Relaxed structures from a DFT study of Cl substituting for Si at the (101) twin boundary in MnP-type NiSi

They can include metastable forms and reference structures, such as a clean host or a free molecule. Learned potentials proposed many of the starting structures, and made any amorphous part.

A periodic cell (ClNi112Si111), relaxed in r2SCAN with the first 40 atoms held:
224
Lattice="6.6893 7.5588 0 -6.6893 7.5588 0 0 0 26.6576" pbc="T T T"
Si -4.18 5.128 0.208
Si 2.509 5.129 0.208
Si -0.836 4.463 0.3
Ni -2.244 6.385 0.345
Ni 0.572 6.385 0.345
Ni 4.445 6.385 0.345
Si -0.836 12.023 0.3
Ni 0.572 13.943 0.345
Ni -2.636 4.137 1.7
Ni 0.964 4.137 1.699
Ni -2.636 11.696 1.7
Ni 0.964 11.696 1.699
Si 0.841 1.821 1.822
Ni -4.182 7.773 1.778
Ni 2.507 7.773 1.778
Si -2.514 9.378 1.822
Si 0.841 9.38 1.822
Si 4.175 9.378 1.822
Ni -0.835 7.816 1.908
Ni 5.854 7.816 1.908
Ni -0.835 4.036 24.75
Ni -0.835 11.595 24.75
Si -2.514 5.599 24.836
Si 0.841 5.6 24.835
Si 4.175 5.599 24.836
Si 0.841 13.159 24.835
Ni 2.507 3.994 24.88
Ni 2.507 11.553 24.88
Ni -5.725 7.917 24.958
Ni -2.636 7.916 24.958
Ni 0.964 7.916 24.958
Ni 4.053 7.916 24.958
Ni -2.244 2.605 26.313
Ni 0.572 2.605 26.313
Ni -2.244 10.165 26.313
Ni 0.572 10.164 26.313
Si -0.836 8.243 26.357
Si 5.853 8.243 26.357
Si -4.18 8.908 26.449
Si 2.509 8.908 26.449
Si -2.507 6.306 2.582
Si 0.833 6.304 2.58
Si 4.182 6.304 2.581
Si 0.831 13.862 2.581
Si -0.835 4.373 3.186
Si -0.837 11.93 3.188
Si 2.508 4.407 3.31
Si 2.506 11.968 3.308
Si -4.182 8.866 3.822
Si 2.508 8.868 3.822
Si -0.837 1.309 3.878
Si -0.838 8.867 3.878
Ni -2.505 2.874 4.015
Ni 0.831 2.871 4.017
Ni -2.506 10.43 4.021
Ni 0.83 10.43 4.016
Ni -4.185 6.614 4.128
Ni -0.834 6.579 4.132
Ni 2.506 6.615 4.127
Ni -0.837 14.138 4.133
Ni -5.848 8.225 5.447
Ni -2.513 8.222 5.447
Ni 0.843 8.225 5.447
Ni 4.175 8.224 5.439
Ni -0.831 4.379 5.489
Ni 2.508 4.375 5.535
Ni -0.835 11.935 5.493
Ni 2.505 11.938 5.531
Si -2.507 5.955 5.666
Si 0.838 5.964 5.683
Si 4.182 5.958 5.668
Si 0.833 13.523 5.683
Si -2.507 2.87 6.28
Si 0.834 2.871 6.283
Si -2.507 10.427 6.287
Si 0.83 10.429 6.283
Si -0.838 0.948 7.007
Si -4.186 8.506 7.016
Si -0.831 8.501 7.012
Si 2.51 8.512 7.012
Si -4.193 5.42 7.635
Si -0.828 5.413 7.62
Si 2.512 5.415 7.637
Si -0.844 12.966 7.624
Ni -0.836 3.155 7.845
Ni -5.866 7.001 7.803
Ni -2.51 6.998 7.761
Ni 0.842 7.001 7.803
Ni 4.18 6.997 7.767
Ni -0.841 10.706 7.849
Ni 2.51 3.15 7.853
Ni 2.506 10.717 7.85
Ni -2.507 4.779 9.16
Ni 0.852 4.803 9.179
Ni 4.182 4.772 9.186
Ni 0.816 12.362 9.179
Ni -4.19 8.505 9.277
Ni -0.827 8.504 9.277
Ni 2.521 8.513 9.275
Ni 5.84 8.512 9.275
Si 0.836 2.513 9.429
Si 0.833 10.072 9.429
Si 4.181 10.078 9.448
Si -2.509 10.066 9.467
Si -2.509 6.976 9.986
Si 4.181 6.973 9.996
Si -5.827 7.012 10.098
Si 0.807 7.012 10.097
Si -4.19 5.085 10.722
Si -0.828 5.085 10.723
Si 2.495 5.089 10.779
Si -0.823 12.648 10.78
Ni -2.51 3.622 11.444
Ni 0.833 3.567 11.403
Ni 0.836 11.126 11.403
Si -0.835 2.031 11.462
Si -4.172 9.56 11.508
Si -0.848 9.56 11.508
Si 2.503 9.59 11.463
Ni -2.51 11.168 11.467
Ni -4.041 7.247 11.608
Ni -0.978 7.246 11.61
Ni 2.503 7.279 11.56
Ni 5.857 7.279 11.562
Ni 2.165 4.92 13.037
Ni -4.335 4.957 12.975
Ni -0.681 4.957 12.976
Si -5.801 6.869 13.042
Si 0.784 6.87 13.042
Cl 4.18 6.887 13.04
Ni -0.496 12.48 13.038
Si -2.51 6.445 13.165
Si -2.509 10.279 13.513
Si 4.181 10.326 13.488
Ni -0.559 1.275 13.643
Si 0.85 3.098 13.608
Ni 2.23 8.833 13.644
Si 0.823 10.658 13.608
Ni -4.341 8.752 13.683
Ni -0.676 8.753 13.683
Ni -0.935 3.445 15.052
Ni 2.605 3.415 15.074
Ni -0.933 10.975 15.073
Ni 2.607 11.003 15.053
Si -4.184 5.758 15.151
Si -0.836 5.758 15.153
Ni -5.877 7.324 15.23
Ni 0.858 7.323 15.231
Ni 4.178 7.28 15.246
Ni -2.509 7.354 15.201
Si 2.491 5.686 15.251
Si -0.824 13.246 15.252
Si -0.844 1.267 15.902
Si -4.192 8.812 15.933
Si -0.825 8.814 15.932
Si 2.516 8.826 15.904
Si -2.507 3.155 16.649
Si 0.82 3.176 16.562
Si 0.85 10.735 16.563
Si -2.508 10.715 16.668
Si -2.508 6.249 17.194
Si 4.18 6.207 17.217
Si 0.837 6.256 17.217
Si 0.834 13.815 17.216
Ni -0.833 4.692 17.375
Ni 2.478 4.66 17.407
Ni -0.806 12.219 17.407
Ni 2.506 12.252 17.375
Ni 0.821 0.977 17.482
Ni -2.507 8.512 17.492
Ni 0.848 8.536 17.482
Ni 4.183 8.505 17.473
Ni -4.184 6.903 18.798
Ni -0.835 6.9 18.803
Ni 2.515 6.896 18.808
Ni 5.845 6.892 18.812
Ni -2.509 3.198 18.883
Ni 0.822 3.186 18.859
Ni -2.509 10.744 18.895
Ni 0.845 10.744 18.859
Si -0.847 1.596 19.032
Si -4.191 9.169 19.02
Si -0.83 9.161 19.035
Si 2.516 9.162 19.018
Si -0.836 4.699 19.643
Si 2.508 12.263 19.639
Si 2.5 4.693 19.66
Si -0.828 12.245 19.664
Si -5.859 6.626 20.372
Si -2.507 6.63 20.368
Si 0.835 6.628 20.372
Si 4.183 6.616 20.377
Si 0.83 2.161 20.976
Si -2.508 9.71 20.993
Si 0.841 9.719 20.976
Si 4.182 9.72 20.983
Ni -4.186 8.133 21.122
Ni 2.513 8.133 21.125
Ni -2.514 4.428 21.212
Ni 0.833 4.423 21.216
Ni -0.831 8.134 21.165
Ni 5.85 8.134 21.167
Ni -2.514 11.977 21.22
Ni 0.851 11.982 21.216
Ni -0.838 2.789 22.524
Ni -0.834 10.347 22.525
Ni -4.185 10.383 22.53
Ni 2.508 10.383 22.53
Ni -5.859 6.641 22.638
Ni -2.506 6.641 22.634
Ni 0.831 6.641 22.639
Ni 4.185 6.638 22.641
Si -4.18 5.078 22.835
Si -0.839 5.08 22.779
Si 2.506 5.077 22.835
Si -0.834 12.636 22.777
Si -4.182 8.18 23.347
Si 2.508 8.179 23.348
Si -0.836 8.144 23.47
Si 5.852 8.145 23.471
Si 0.832 2.522 24.076
Si -2.507 10.081 24.075
Si 0.833 10.08 24.076
Si 4.183 10.081 24.076

A periodic cell (ClNi112Si111), relaxed in r2SCAN with the first 40 atoms held:
224
Lattice="6.6893 7.5588 0 -6.6893 7.5588 0 0 0 26.6576" pbc="T T T"
Si -4.18 5.128 0.208
Si 2.509 5.129 0.208
Si -0.836 4.463 0.3
Ni -2.244 6.385 0.345
Ni 0.572 6.385 0.345
Ni 4.445 6.385 0.345
Si -0.836 12.023 0.3
Ni 0.572 13.943 0.345
Ni -2.636 4.137 1.7
Ni 0.964 4.137 1.699
Ni -2.636 11.696 1.7
Ni 0.964 11.696 1.699
Si 0.841 1.821 1.822
Ni -4.182 7.773 1.778
Ni 2.507 7.773 1.778
Si -2.514 9.378 1.822
Si 0.841 9.38 1.822
Si 4.175 9.378 1.822
Ni -0.835 7.816 1.908
Ni 5.854 7.816 1.908
Ni -0.835 4.036 24.75
Ni -0.835 11.595 24.75
Si -2.514 5.599 24.836
Si 0.841 5.6 24.835
Si 4.175 5.599 24.836
Si 0.841 13.159 24.835
Ni 2.507 3.994 24.88
Ni 2.507 11.553 24.88
Ni -5.725 7.917 24.958
Ni -2.636 7.916 24.958
Ni 0.964 7.916 24.958
Ni 4.053 7.916 24.958
Ni -2.244 2.605 26.313
Ni 0.572 2.605 26.313
Ni -2.244 10.165 26.313
Ni 0.572 10.164 26.313
Si -0.836 8.243 26.357
Si 5.853 8.243 26.357
Si -4.18 8.908 26.449
Si 2.509 8.908 26.449
Si -2.506 6.305 2.58
Si 0.832 6.303 2.581
Si 4.181 6.305 2.58
Si 0.832 13.864 2.582
Si -0.837 4.371 3.188
Si -0.839 11.932 3.186
Si 2.508 4.407 3.31
Si 2.51 11.968 3.308
Si -4.182 8.867 3.821
Si 2.507 8.868 3.822
Si -0.837 1.308 3.879
Si -0.837 8.868 3.878
Ni -2.504 2.871 4.017
Ni 0.83 2.872 4.021
Ni -2.506 10.43 4.016
Ni 0.829 10.434 4.015
Ni -4.179 6.614 4.127
Ni -0.839 6.578 4.132
Ni 2.508 6.615 4.127
Ni -0.841 14.137 4.133
Ni -5.846 8.222 5.447
Ni -2.514 8.224 5.446
Ni 0.842 8.224 5.439
Ni 4.174 8.224 5.447
Ni -0.836 4.375 5.493
Ni 2.509 4.376 5.535
Ni -0.84 11.937 5.49
Ni 2.512 11.937 5.531
Si -2.504 5.963 5.682
Si 0.835 5.958 5.668
Si 4.18 5.964 5.682
Si 0.835 13.514 5.666
Si -2.505 2.871 6.283
Si 0.832 2.868 6.287
Si -2.509 10.429 6.283
Si 0.832 10.429 6.28
Si -4.175 8.506 7.017
Si -0.836 8.506 7.007
Si 2.507 8.512 7.012
Si 5.848 8.5 7.011
Si -4.172 5.42 7.634
Si -0.833 5.407 7.624
Si 2.5 5.414 7.638
Si -0.849 12.972 7.622
Ni -0.835 3.146 7.849
Ni -5.856 6.998 7.762
Ni -2.5 7 7.803
Ni 0.832 6.997 7.767
Ni 4.17 7 7.803
Ni -0.839 10.713 7.845
Ni 2.508 10.716 7.85
Ni 2.504 3.149 7.853
Ni -2.489 4.802 9.179
Ni 0.834 4.771 9.186
Ni 4.164 4.803 9.179
Ni 0.834 12.338 9.159
Ni -4.172 8.504 9.278
Ni -0.824 8.512 9.274
Ni 2.494 8.512 9.275
Ni 5.843 8.504 9.277
Si -2.51 10.072 9.429
Si 0.835 10.077 9.448
Si 4.182 10.07 9.43
Si 0.835 2.506 9.467
Si -5.855 6.975 9.987
Si 0.834 6.972 9.996
Si -2.536 7.01 10.097
Si 4.207 7.011 10.097
Si -4.173 5.084 10.722
Si -0.845 12.644 10.723
Si -0.849 5.088 10.78
Si 2.521 5.088 10.779
Ni -2.511 3.566 11.404
Ni -2.508 11.126 11.404
Ni 0.834 11.18 11.443
Si -0.828 2 11.508
Ni 0.833 3.608 11.466
Si -4.193 9.56 11.508
Si -0.842 9.589 11.462
Si 2.51 9.589 11.463
Ni -4.32 7.245 11.608
Ni 5.99 7.246 11.61
Ni -0.843 7.278 11.561
Ni 2.513 7.277 11.561
Ni -1.178 4.919 13.037
Ni 2.844 4.918 13.038
Ni -4.029 4.956 12.976
Si -2.562 6.866 13.043
Cl 0.835 6.891 13.04
Si 4.231 6.865 13.044
Ni -0.987 12.515 12.976
Si 0.836 14.011 13.165
Si 0.837 2.723 13.513
Si 0.837 10.329 13.488
Si -2.495 3.097 13.608
Ni -1.114 8.833 13.643
Ni 2.785 8.832 13.643
Si -2.523 10.657 13.608
Ni -0.995 1.192 13.683
Ni -4.021 8.751 13.683
Ni -0.741 3.415 15.073
Ni 2.413 3.415 15.075
Ni -0.739 11.003 15.052
Ni 2.41 11.003 15.053
Si -4.18 5.758 15.151
Ni -2.485 7.323 15.231
Ni 0.833 7.279 15.247
Ni 4.157 7.324 15.231
Ni -5.855 7.354 15.203
Si -0.84 13.316 15.152
Si -0.853 5.685 15.251
Si 2.522 5.688 15.251
Si -0.848 1.254 15.932
Si -4.17 8.812 15.932
Si -0.829 8.827 15.903
Si 2.501 8.825 15.903
Si -2.523 3.176 16.563
Si -2.493 10.735 16.563
Si 0.835 10.713 16.649
Si 0.835 3.156 16.667
Si 0.835 6.206 17.217
Si -2.507 6.255 17.217
Si 4.18 6.255 17.216
Si 0.835 13.808 17.194
Ni -0.866 4.659 17.407
Ni 2.539 4.66 17.407
Ni -0.839 12.251 17.375
Ni 2.511 12.251 17.375
Ni 0.835 0.952 17.492
Ni -2.494 8.535 17.482
Ni 0.834 8.504 17.473
Ni 4.169 8.535 17.482
Ni -4.18 6.903 18.798
Ni -0.83 6.892 18.813
Ni 2.5 6.895 18.808
Ni 5.85 6.9 18.803
Ni -2.521 3.185 18.859
Ni 0.834 3.185 18.894
Ni -2.498 10.744 18.859
Ni 0.833 10.756 18.883
Si -0.846 1.602 19.034
Si -4.174 9.168 19.021
Si -0.829 9.154 19.032
Si 2.498 9.162 19.018
Si -0.837 12.257 19.643
Si 2.509 12.263 19.638
Si -0.845 4.686 19.664
Si 2.517 4.692 19.66
Si -5.857 6.629 20.368
Si -2.504 6.627 20.372
Si 0.832 6.616 20.377
Si 4.181 6.627 20.372
Si 0.836 2.151 20.993
Si -2.502 9.719 20.976
Si 0.836 9.72 20.983
Si 4.177 9.719 20.976
Ni -4.176 8.132 21.123
Ni 2.505 8.133 21.125
Ni -2.523 4.423 21.215
Ni 0.841 4.418 21.221
Ni -0.832 8.134 21.167
Ni 5.849 8.134 21.165
Ni -2.505 11.981 21.215
Ni 0.842 11.987 21.213
Ni -0.841 2.788 22.524
Ni -0.837 10.347 22.524
Ni -4.178 10.383 22.53
Ni 2.507 10.383 22.529
Ni -5.859 6.641 22.634
Ni -2.506 6.64 22.639
Ni 0.831 6.638 22.641
Ni 4.184 6.64 22.639
Si -4.183 5.078 22.835
Si -0.84 5.077 22.777
Si 2.51 5.077 22.834
Si -0.835 12.638 22.778
Si -4.181 8.18 23.347
Si 2.508 8.179 23.348
Si -0.836 8.144 23.471
Si 5.852 8.144 23.47
Si 0.832 2.522 24.074
Si -2.506 10.081 24.076
Si 0.832 10.08 24.076
Si 4.182 10.081 24.077

A periodic cell (ClNi112Si111), relaxed in r2SCAN with the first 40 atoms held:
224
Lattice="6.6893 7.5588 0 -6.6893 7.5588 0 0 0 26.6576" pbc="T T T"
Si -4.18 5.128 0.208
Si 2.509 5.129 0.208
Si -0.836 4.463 0.3
Ni -2.244 6.385 0.345
Ni 0.572 6.385 0.345
Ni 4.445 6.385 0.345
Si -0.836 12.023 0.3
Ni 0.572 13.943 0.345
Ni -2.636 4.137 1.7
Ni 0.964 4.137 1.699
Ni -2.636 11.696 1.7
Ni 0.964 11.696 1.699
Si 0.841 1.821 1.822
Ni -4.182 7.773 1.778
Ni 2.507 7.773 1.778
Si -2.514 9.378 1.822
Si 0.841 9.38 1.822
Si 4.175 9.378 1.822
Ni -0.835 7.816 1.908
Ni 5.854 7.816 1.908
Ni -0.835 4.036 24.75
Ni -0.835 11.595 24.75
Si -2.514 5.599 24.836
Si 0.841 5.6 24.835
Si 4.175 5.599 24.836
Si 0.841 13.159 24.835
Ni 2.507 3.994 24.88
Ni 2.507 11.553 24.88
Ni -5.725 7.917 24.958
Ni -2.636 7.916 24.958
Ni 0.964 7.916 24.958
Ni 4.053 7.916 24.958
Ni -2.244 2.605 26.313
Ni 0.572 2.605 26.313
Ni -2.244 10.165 26.313
Ni 0.572 10.164 26.313
Si -0.836 8.243 26.357
Si 5.853 8.243 26.357
Si -4.18 8.908 26.449
Si 2.509 8.908 26.449
Si -2.506 6.303 2.582
Si 0.834 6.3 2.58
Si 4.181 6.302 2.58
Si 0.83 13.86 2.582
Si -0.835 4.364 3.183
Si -0.839 11.923 3.184
Si 2.507 4.4 3.31
Si 2.508 11.963 3.307
Si -4.183 8.858 3.822
Si 2.508 8.856 3.822
Si -0.841 1.299 3.879
Si -0.834 8.859 3.878
Ni -2.508 2.862 4.015
Ni 0.83 2.859 4.017
Ni -2.507 10.418 4.018
Ni 0.833 10.421 4.014
Ni -4.183 6.607 4.126
Ni -0.833 6.567 4.131
Ni 2.506 6.603 4.127
Ni -0.841 14.125 4.131
Ni -5.859 8.204 5.438
Ni -2.506 8.202 5.436
Ni 0.846 8.203 5.444
Ni 4.17 8.201 5.445
Ni 2.506 4.348 5.534
Ni -0.836 4.353 5.482
Ni -0.835 11.912 5.483
Ni 2.508 11.918 5.53
Si -2.504 5.933 5.66
Si 0.837 5.939 5.68
Si 4.178 5.934 5.672
Si 0.831 13.498 5.669
Si 0.822 2.845 6.287
Si -2.501 10.402 6.286
Si 0.848 10.405 6.274
Si 4.167 10.402 6.275
Si -4.185 8.465 6.978
Si -0.828 8.475 7.005
Si 2.505 8.473 7.026
Si 5.846 8.473 7.012
Si -4.183 5.392 7.642
Si -0.829 5.377 7.611
Si 2.502 5.388 7.632
Si -0.847 12.938 7.612
Ni -0.864 3.121 7.838
Ni -5.874 6.958 7.782
Ni -2.492 6.958 7.755
Ni 0.834 6.967 7.805
Ni 4.174 6.967 7.785
Ni -0.815 10.681 7.833
Ni 2.505 3.121 7.854
Ni 2.508 10.679 7.862
Ni -2.492 4.723 9.172
Ni 0.835 4.763 9.182
Ni 4.178 4.752 9.175
Ni -4.19 8.464 9.18
Ni 0.822 12.304 9.168
Ni -0.84 8.453 9.278
Ni 2.496 8.46 9.29
Ni 5.865 8.454 9.288
Si 0.791 2.497 9.363
Si -2.465 10.048 9.361
Si 0.827 10.022 9.456
Si 4.179 10.012 9.47
Si -2.51 6.915 9.986
Si 4.186 6.952 10.038
Si -5.845 6.933 10.061
Si 0.82 6.97 10.107
Si -4.183 5.024 10.719
Si 2.499 5.07 10.746
Si -0.826 5.015 10.754
Si -0.839 12.582 10.75
Ni 0.832 3.555 11.425
Ni -2.506 11.15 11.428
Ni 0.852 11.107 11.42
Si -0.839 1.972 11.492
Ni -2.526 3.563 11.465
Si -0.855 9.543 11.493
Si 2.507 9.512 11.508
Ni -4.101 7.131 11.579
Ni -0.94 7.212 11.617
Ni 2.571 7.213 11.619
Ni 5.808 7.2 11.617
Cl -4.146 9.356 11.693
Ni -4.328 4.943 12.992
Ni -0.699 4.971 12.999
Ni 2.405 4.954 12.999
Ni -0.708 12.51 13.007
Si 4.187 6.553 13.148
Si -5.859 6.777 13.126
Si 0.816 6.856 13.073
Si -2.502 6.439 13.173
Si 4.196 10.219 13.505
Si 0.858 10.569 13.576
Si -2.424 10.7 13.63
Ni -0.615 1.207 13.674
Si 0.784 3.178 13.69
Ni 2.391 8.715 13.687
Ni -0.773 8.792 13.675
Ni -4.49 8.786 13.777
Ni 2.607 10.998 15.048
Ni -0.986 3.475 15.07
Ni 2.546 3.507 15.1
Ni -0.787 11.05 15.107
Si -4.178 5.761 15.16
Si -0.862 5.785 15.174
Si 2.503 5.808 15.159
Ni -2.533 7.391 15.194
Ni 0.806 7.36 15.238
Ni 4.207 7.376 15.207
Si -0.819 13.343 15.183
Ni -5.844 7.353 15.274
Si -0.829 1.308 15.932
Si 2.509 8.828 15.931
Si -0.835 8.875 15.925
Si -4.183 8.899 15.954
Si 0.799 3.24 16.573
Si -2.487 10.784 16.621
Si 0.899 10.757 16.604
Si -2.532 3.178 16.67
Si -2.518 6.303 17.201
Si 0.823 6.282 17.215
Si 4.193 6.268 17.202
Si 0.851 13.852 17.245
Ni -4.174 4.724 17.399
Ni -0.857 4.729 17.384
Ni 2.502 4.735 17.378
Ni -0.806 12.28 17.388
Ni 0.834 1.02 17.495
Ni 4.186 8.535 17.492
Ni -2.5 8.566 17.484
Ni 0.835 8.557 17.491
Ni -4.173 6.939 18.814
Ni -0.841 6.93 18.81
Ni 2.511 6.923 18.801
Ni 5.851 6.926 18.814
Ni -2.514 3.214 18.899
Ni 0.825 3.22 18.861
Ni -2.5 10.779 18.874
Ni 0.847 10.774 18.875
Si -0.84 1.626 19.046
Si -4.18 9.208 19.023
Si -0.831 9.191 19.04
Si 2.508 9.183 19.031
Si -0.837 4.724 19.649
Si 2.507 4.721 19.637
Si -4.179 4.733 19.657
Si -0.832 12.277 19.651
Si -2.502 6.65 20.38
Si 0.834 6.649 20.372
Si 4.183 6.644 20.376
Si -5.856 6.652 20.377
Si 0.834 2.183 20.98
Si -2.504 9.74 20.984
Si 0.84 9.739 20.987
Si 4.182 9.734 20.996
Ni 2.51 8.148 21.13
Ni -4.179 8.159 21.124
Ni -2.511 4.443 21.221
Ni 0.842 4.445 21.211
Ni -0.833 8.156 21.168
Ni 5.855 8.153 21.172
Ni -2.515 12.002 21.214
Ni 0.843 12.004 21.217
Ni -0.836 2.799 22.528
Ni 2.507 2.835 22.53
Ni -0.837 10.358 22.526
Ni 2.508 10.395 22.535
Ni -5.859 6.652 22.642
Ni -2.503 6.652 22.643
Ni 0.832 6.651 22.64
Ni 4.184 6.65 22.641
Si -4.181 5.089 22.838
Si -0.834 5.088 22.782
Si 2.508 5.087 22.835
Si -0.838 12.647 22.781
Si -4.181 8.188 23.348
Si 2.508 8.188 23.351
Si -0.836 8.151 23.472
Si 5.853 8.151 23.473
Si 0.833 2.524 24.077
Si -2.507 10.084 24.077
Si 0.832 10.084 24.078
Si 4.184 10.084 24.078

A periodic cell (ClNi112Si111), relaxed in r2SCAN with the first 40 atoms held:
224
Lattice="6.6893 7.5588 0 -6.6893 7.5588 0 0 0 26.6576" pbc="T T T"
Si -4.18 5.128 0.208
Si 2.509 5.129 0.208
Si -0.836 4.463 0.3
Ni -2.244 6.385 0.345
Ni 0.572 6.385 0.345
Ni 4.445 6.385 0.345
Si -0.836 12.023 0.3
Ni 0.572 13.943 0.345
Ni -2.636 4.137 1.7
Ni 0.964 4.137 1.699
Ni -2.636 11.696 1.7
Ni 0.964 11.696 1.699
Si 0.841 1.821 1.822
Ni -4.182 7.773 1.778
Ni 2.507 7.773 1.778
Si -2.514 9.378 1.822
Si 0.841 9.38 1.822
Si 4.175 9.378 1.822
Ni -0.835 7.816 1.908
Ni 5.854 7.816 1.908
Ni -0.835 4.036 24.75
Ni -0.835 11.595 24.75
Si -2.514 5.599 24.836
Si 0.841 5.6 24.835
Si 4.175 5.599 24.836
Si 0.841 13.159 24.835
Ni 2.507 3.994 24.88
Ni 2.507 11.553 24.88
Ni -5.725 7.917 24.958
Ni -2.636 7.916 24.958
Ni 0.964 7.916 24.958
Ni 4.053 7.916 24.958
Ni -2.244 2.605 26.313
Ni 0.572 2.605 26.313
Ni -2.244 10.165 26.313
Ni 0.572 10.164 26.313
Si -0.836 8.243 26.357
Si 5.853 8.243 26.357
Si -4.18 8.908 26.449
Si 2.509 8.908 26.449
Si -2.508 6.303 2.582
Si 0.834 6.302 2.582
Si 4.185 6.301 2.581
Si 0.83 13.859 2.58
Si -0.837 4.367 3.183
Si -0.836 11.924 3.187
Si 2.51 4.4 3.306
Si 2.507 11.959 3.307
Si -4.184 8.858 3.821
Si 2.511 8.858 3.821
Si -0.838 1.298 3.88
Si -0.836 8.858 3.879
Ni -2.504 2.862 4.016
Ni 0.828 2.863 4.013
Ni -2.504 10.418 4.018
Ni 0.83 10.419 4.017
Ni -4.187 6.603 4.126
Ni -0.836 6.57 4.131
Ni 2.511 6.603 4.126
Ni -0.837 14.125 4.133
Ni -5.853 8.204 5.443
Ni -2.522 8.203 5.435
Ni 0.854 8.204 5.437
Ni 4.178 8.202 5.446
Ni -0.834 4.36 5.486
Ni 2.508 4.352 5.526
Ni -0.833 11.91 5.492
Ni 2.508 11.912 5.526
Si -2.51 5.934 5.659
Si 0.84 5.939 5.669
Si 4.185 5.935 5.672
Si 0.833 13.499 5.682
Si -2.493 2.846 6.277
Si 0.816 2.846 6.273
Si -2.513 10.403 6.285
Si 0.842 10.403 6.287
Si -4.191 8.48 7.009
Si -0.833 8.459 6.973
Si 2.513 8.48 7.018
Si 5.855 8.469 7.021
Si -4.193 5.385 7.627
Si -0.838 5.386 7.626
Si 2.516 5.388 7.626
Si -0.834 12.94 7.619
Ni 2.482 3.126 7.838
Ni -5.859 6.968 7.805
Ni -2.527 6.959 7.754
Ni 0.851 6.958 7.78
Ni 4.186 6.967 7.785
Ni -0.837 10.678 7.848
Ni 2.53 10.683 7.845
Ni -0.837 3.118 7.857
Ni -2.521 4.725 9.17
Ni 0.845 4.749 9.169
Ni 4.187 4.752 9.174
Ni -0.83 8.465 9.177
Ni 0.834 12.323 9.183
Ni -4.18 8.455 9.277
Ni 2.496 8.456 9.288
Ni 5.862 8.461 9.289
Si -2.554 10.047 9.36
Si 0.875 10.055 9.369
Si 0.841 2.465 9.456
Si 4.181 10.014 9.469
Si -2.508 6.918 9.986
Si 4.174 6.953 10.039
Si 0.821 6.941 10.059
Si -5.841 6.971 10.106
Si -0.837 5.032 10.721
Si 2.511 5.025 10.748
Si -0.829 12.631 10.747
Si -4.19 5.017 10.753
Ni 0.813 3.553 11.418
Ni -2.518 11.146 11.427
Ni 0.837 11.121 11.426
Si -0.839 1.955 11.507
Ni -2.492 3.565 11.459
Si -4.173 9.544 11.492
Si 2.504 9.536 11.493
Ni -0.919 7.139 11.579
Ni -4.082 7.214 11.616
Ni 2.547 7.203 11.613
Ni 5.792 7.215 11.62
Cl -0.891 9.363 11.709
Ni -0.7 4.945 12.993
Ni -4.307 4.972 12.999
Ni 2.383 4.955 13.006
Ni -0.747 12.515 13.001
Si 4.169 6.581 13.147
Si 0.841 6.777 13.127
Si -5.834 6.852 13.075
Si -2.518 6.457 13.174
Si 4.166 10.245 13.505
Si 0.811 3.005 13.57
Si -2.601 10.763 13.638
Ni -0.73 1.157 13.687
Ni -4.24 8.797 13.674
Ni 2.303 8.763 13.676
Si 0.894 10.734 13.685
Ni -0.493 8.772 13.774
Ni -0.929 3.443 15.048
Ni 2.445 3.491 15.11
Ni 2.655 11.038 15.074
Ni -0.867 11.066 15.096
Si -4.159 5.788 15.174
Si -0.84 5.765 15.161
Si 2.49 5.782 15.187
Ni -5.828 7.363 15.238
Ni -2.487 7.394 15.198
Ni 4.152 7.374 15.213
Si -0.834 13.367 15.161
Ni 0.834 7.35 15.279
Si -0.837 1.271 15.93
Si -4.183 8.876 15.924
Si -0.831 8.899 15.947
Si 2.504 8.87 15.934
Si 0.768 3.198 16.612
Si -2.527 10.784 16.614
Si 0.872 10.797 16.575
Si -2.482 3.18 16.67
Si -2.499 6.305 17.202
Si 0.822 6.292 17.249
Si 4.17 6.267 17.206
Si 0.847 13.841 17.214
Ni -4.16 4.73 17.385
Ni -0.845 4.725 17.402
Ni 2.481 4.719 17.39
Ni -0.829 12.292 17.378
Ni 0.835 0.998 17.492
Ni 4.181 8.536 17.494
Ni -2.513 8.569 17.482
Ni 0.837 8.579 17.495
Ni -4.18 6.934 18.806
Ni -0.847 6.936 18.82
Ni 2.51 6.928 18.811
Ni 5.851 6.919 18.807
Ni -2.505 3.214 18.899
Ni 0.821 3.214 18.879
Ni -2.516 10.777 18.872
Ni 0.842 10.779 18.862
Si -0.839 1.616 19.047
Si -4.188 9.198 19.027
Si -0.839 9.199 19.035
Si 2.509 9.193 19.032
Si -4.181 4.729 19.645
Si 2.505 4.723 19.648
Si -0.835 12.273 19.643
Si -0.839 4.727 19.663
Si -5.858 6.649 20.374
Si -2.512 6.65 20.38
Si 4.184 6.643 20.377
Si 0.832 6.651 20.377
Si 0.831 2.179 20.989
Si -2.509 9.739 20.983
Si 0.838 9.742 20.98
Si 4.182 9.734 20.996
Ni -4.182 8.155 21.127
Ni 2.508 8.152 21.13
Ni -2.519 4.444 21.221
Ni 0.841 4.444 21.217
Ni 5.853 8.149 21.174
Ni -0.835 8.159 21.166
Ni -2.513 12.001 21.215
Ni 0.842 12.004 21.212
Ni -0.839 2.8 22.53
Ni 2.507 2.835 22.532
Ni -0.837 10.358 22.525
Ni 2.505 10.394 22.534
Ni 4.184 6.65 22.642
Ni -5.86 6.651 22.641
Ni -2.506 6.652 22.643
Ni 0.831 6.651 22.642
Si -4.184 5.088 22.838
Si -0.838 5.089 22.782
Si 2.509 5.087 22.836
Si -0.837 12.646 22.779
Si -4.182 8.188 23.35
Si 2.507 8.188 23.351
Si -0.837 8.151 23.47
Si 5.852 8.151 23.475
Si 0.832 2.525 24.077
Si -2.506 10.084 24.077
Si 0.831 10.083 24.077
Si 4.182 10.085 24.079
